Relaxed point defects in TeMoO6 (P-1)

Each is one defect in a periodic cell, named by the atoms that it adds and removes. Nearby atoms may have rearranged, and its site needn't be the most stable one. Unless it was free, the lattice is the bulk crystal's, which may come from another functional.

One interstitial Cu atom (CuMo8O48Te8), relaxed in r2SCAN with the lattice free:
65
Lattice="0.0151 7.0677 -7.2459 7.074 -0.3399 -7.2552 -0.6152 6.4504 -21.7312" pbc="T T T"
Mo 4.975 11.672 -32.605
O 4.355 11.984 -30.828
O 5.165 9.78 -29.413
Te 4.809 11.663 -29.006
O 2.981 11.255 -28.536
O 4.426 8.411 -27.17
Cu 6.601 9.762 -27.234
O 0.831 12.145 -27.128
O 6.695 8.553 -25.756
O 5.231 6.275 -25.741
O 1.662 9.931 -25.746
Mo 1.576 11.629 -25.432
Mo 4.56 8.266 -25.277
O 2.949 7.701 -24.992
O 4.473 9.973 -24.975
O -0.519 11.415 -24.961
O 5.326 7.77 -23.597
O 0.892 8.627 -23.582
O 6.664 4.963 -22.18
O 1.619 6.39 -22.202
O 3.178 8.672 -22.193
Te 1.352 8.24 -21.766
Te 5.028 8.258 -21.762
O 4.515 6.452 -21.285
O -0.53 7.942 -21.296
O 0.994 10.153 -21.286
O 5.299 4.193 -19.926
O 1.791 7.95 -19.908
O 4.714 8.735 -19.929
O 3.185 5.118 -18.514
O 5.505 6.586 -18.502
Mo 5.224 4.938 -18.065
Mo 1.241 8.241 -18.099
O 6.823 4.325 -17.755
O 0.928 6.58 -17.738
O 3.266 8.042 -17.737
O 1.749 4.455 -16.318
O 4.663 5.218 -16.309
O 1.172 8.944 -16.317
O 5.468 3.019 -14.951
O 6.978 5.287 -14.922
O 1.946 6.758 -14.948
Te 5.139 4.868 -14.466
Te 1.454 4.966 -14.49
O 3.288 4.498 -14.054
O 4.832 6.741 -14.051
O -0.215 8.191 -14.053
O 5.577 4.525 -12.647
O 1.121 5.381 -12.638
O 6.957 1.76 -11.262
O 1.967 3.197 -11.252
O 3.492 5.464 -11.246
Mo 1.884 4.9 -10.925
Mo 4.873 1.55 -10.82
O 4.778 3.241 -10.48
O 1.223 6.899 -10.496
O 5.611 1.017 -9.121
O 2.036 4.745 -9.059
O 3.449 1.932 -7.697
Te 1.608 1.55 -7.251
Te 5.286 1.477 -7.292
Te 1.742 5.208 -7.226
O 1.27 3.395 -6.782
O 2.065 1.205 -5.424
Mo 1.469 1.503 -3.636
